Relaxed crystal structures

Sm2MgPdO6 (P21/c), relaxed in r2SCAN:
{"group": "P2_1/n", "cell": {"a": 5.395, "b": 5.66, "c": 7.728, "beta": 90.19}, "sites": [["Sm", "4e", 0.4831, 0.0646, 0.2494], ["Pd", "2a", 0, 0, 0], ["Mg", "2d", 0, 0, 0.5], ["O", "4e", 0.6006, 0.4683, 0.2525], ["O", "4e", 0.1931, 0.2958, 0.0529], ["O", "4e", 0.2, 0.3021, 0.4488]]}

Sm2CdPdO6 (P21/c), relaxed in r2SCAN:
{"group": "P2_1/n", "cell": {"a": 5.486, "b": 5.915, "c": 7.924, "beta": 89.8}, "sites": [["Sm", "4e", 0.4768, 0.0723, 0.2475], ["Pd", "2a", 0, 0, 0], ["Cd", "2d", 0, 0, 0.5], ["O", "4e", 0.6273, 0.4455, 0.2657], ["O", "4e", 0.1693, 0.2889, 0.0705], ["O", "4e", 0.1998, 0.3218, 0.4437]]}

Sm4CdZnPd2O12 (P-1), relaxed in r2SCAN:
{"group": "P-1", "cell": {"a": 5.436, "b": 5.836, "c": 7.824, "alpha": 90.24, "beta": 90.08, "gamma": 89.96}, "sites": [["Sm", "2i", 0.4795, 0.0716, 0.2534], ["Sm", "2i", 0.0227, 0.5748, 0.2554], ["Pd", "1a", 0, 0, 0], ["Pd", "1h", 0.5, 0.5, 0.5], ["Zn", "1b", 0, 0, 0.5], ["Cd", "1e", 0.5, 0.5, 0], ["O", "2i", 0.6225, 0.4534, 0.2642], ["O", "2i", 0.8886, 0.959, 0.2461], ["O", "2i", 0.1689, 0.2929, 0.0657], ["O", "2i", 0.3021, 0.8229, 0.0583], ["O", "2i", 0.1976, 0.3069, 0.4477], ["O", "2i", 0.3146, 0.7947, 0.4414]]}

Sm2ZnNiO6 (P21/c), relaxed in r2SCAN:
{"group": "P2_1/n", "cell": {"a": 5.33, "b": 5.507, "c": 7.586, "beta": 90.18}, "sites": [["Sm", "4e", 0.4863, 0.0579, 0.2498], ["Ni", "2a", 0, 0, 0], ["Zn", "2d", 0, 0, 0.5], ["O", "4e", 0.5855, 0.4794, 0.2605], ["O", "4e", 0.193, 0.2822, 0.0467], ["O", "4e", 0.2163, 0.3044, 0.4562]]}

CaSm2NiO6 (P21/c), relaxed in r2SCAN:
{"group": "P2_1/n", "cell": {"a": 5.428, "b": 5.74, "c": 7.834, "beta": 90.36}, "sites": [["Sm", "4e", 0.4812, 0.0637, 0.2477], ["Ni", "2a", 0, 0, 0], ["Ca", "2d", 0, 0, 0.5], ["O", "4e", 0.6083, 0.4577, 0.2746], ["O", "4e", 0.1708, 0.2767, 0.0633], ["O", "4e", 0.2186, 0.3223, 0.4502]]}

CaSm4CdNi2O12 (P-1), relaxed in r2SCAN:
{"group": "P-1", "cell": {"a": 5.415, "b": 5.755, "c": 7.803, "alpha": 89.75, "beta": 90.14, "gamma": 89.99}, "sites": [["Sm", "2i", 0.4834, 0.0655, 0.2464], ["Sm", "2i", 0.0217, 0.5656, 0.251], ["Ni", "1a", 0, 0, 0], ["Ni", "1h", 0.5, 0.5, 0.5], ["Ca", "1b", 0, 0, 0.5], ["Cd", "1e", 0.5, 0.5, 0], ["O", "2i", 0.6114, 0.4566, 0.2731], ["O", "2i", 0.8926, 0.9571, 0.2256], ["O", "2i", 0.1701, 0.277, 0.0641], ["O", "2i", 0.2852, 0.8236, 0.0493], ["O", "2i", 0.2182, 0.3231, 0.4503], ["O", "2i", 0.3298, 0.7764, 0.4363]]}

Sm4Cd2PdPtO12 (P-1), relaxed in HSEsol:
{"group": "P-1", "cell": {"a": 5.436, "b": 5.853, "c": 7.847, "alpha": 90.09, "beta": 89.82, "gamma": 90.03}, "sites": [["Sm", "2i", 0.4754, 0.0732, 0.2498], ["Sm", "2i", 0.0237, 0.5722, 0.2538], ["Pt", "1a", 0, 0, 0], ["Pd", "1h", 0.5, 0.5, 0.5], ["Cd", "1b", 0, 0, 0.5], ["Cd", "1e", 0.5, 0.5, 0], ["O", "2i", 0.6266, 0.4455, 0.2675], ["O", "2i", 0.8706, 0.9445, 0.2339], ["O", "2i", 0.1682, 0.2885, 0.0727], ["O", "2i", 0.3, 0.8214, 0.0586], ["O", "2i", 0.2018, 0.3227, 0.4447], ["O", "2i", 0.3318, 0.7872, 0.4312]]}

La2Sm2CdZnPdPtO12 (P-1), relaxed in HSEsol:
{"group": "P-1", "cell": {"a": 5.448, "b": 5.798, "c": 7.849, "alpha": 90.01, "beta": 90.29, "gamma": 89.83}, "sites": [["Sm", "2i", 0.479, 0.0663, 0.253], ["La", "2i", 0.0194, 0.5678, 0.253], ["Pd", "1a", 0, 0, 0], ["Pt", "1h", 0.5, 0.5, 0.5], ["Zn", "1b", 0, 0, 0.5], ["Cd", "1e", 0.5, 0.5, 0], ["O", "2i", 0.6064, 0.4511, 0.2634], ["O", "2i", 0.8892, 0.9684, 0.2423], ["O", "2i", 0.1771, 0.2833, 0.0623], ["O", "2i", 0.298, 0.8233, 0.0572], ["O", "2i", 0.2069, 0.2987, 0.4504], ["O", "2i", 0.3163, 0.795, 0.4446]]}

Sm4Cd2PdPtO12 (P-1), relaxed in r2SCAN:
{"group": "P-1", "cell": {"a": 5.494, "b": 5.926, "c": 7.94, "alpha": 90.09, "beta": 89.84, "gamma": 90.04}, "sites": [["Sm", "2i", 0.4757, 0.0731, 0.2493], ["Sm", "2i", 0.0232, 0.572, 0.2541], ["Pt", "1a", 0, 0, 0], ["Pd", "1h", 0.5, 0.5, 0.5], ["Cd", "1b", 0, 0, 0.5], ["Cd", "1e", 0.5, 0.5, 0], ["O", "2i", 0.6277, 0.4446, 0.266], ["O", "2i", 0.8695, 0.9436, 0.2343], ["O", "2i", 0.1681, 0.2898, 0.073], ["O", "2i", 0.3018, 0.8215, 0.0584], ["O", "2i", 0.1993, 0.3221, 0.4445], ["O", "2i", 0.3309, 0.7893, 0.4307]]}

Sm4Cd2PdPtO12 (P21/c), relaxed in r2SCAN:
{"group": "P2_1/c", "cell": {"a": 10.973, "b": 5.908, "c": 9.635, "beta": 124.27}, "sites": [["Sm", "4e", 0.3751, 0.0675, 0.2533], ["Sm", "4e", 0.8471, 0.072, 0.2367], ["Cd", "4e", 0.2316, 0.0122, 0.486], ["Pt", "2a", 0, 0, 0], ["Pd", "2b", 0.5, 0, 0], ["O", "4e", 0.431, 0.4536, 0.2606], ["O", "4e", 0.9615, 0.4271, 0.2727], ["O", "4e", 0.132, 0.2757, 0.0931], ["O", "4e", 0.6132, 0.2972, 0.0553], ["O", "4e", 0.3275, 0.3305, 0.4662], ["O", "4e", 0.8181, 0.3141, 0.4306]]}

Sm4Cd2PdPtO12 (R3), relaxed in r2SCAN:
{"group": "R3", "cell": {"a": 5.729, "c": 28.403}, "sites": [["Pd", "3a", 0, 0, 0.0041], ["Pt", "3a", 0, 0, 0.5036], ["Cd", "3a", 0, 0, 0.2601], ["Cd", "3a", 0, 0, 0.7603], ["Sm", "3a", 0, 0, 0.1461], ["Sm", "3a", 0, 0, 0.6468], ["Sm", "3a", 0, 0, 0.3927], ["Sm", "3a", 0, 0, 0.8943], ["O", "9b", 0.9425, 0.6679, 0.0403], ["O", "9b", 0.9452, 0.6671, 0.5401], ["O", "9b", 0.6973, 0.6229, 0.294], ["O", "9b", 0.6949, 0.6215, 0.793]]}
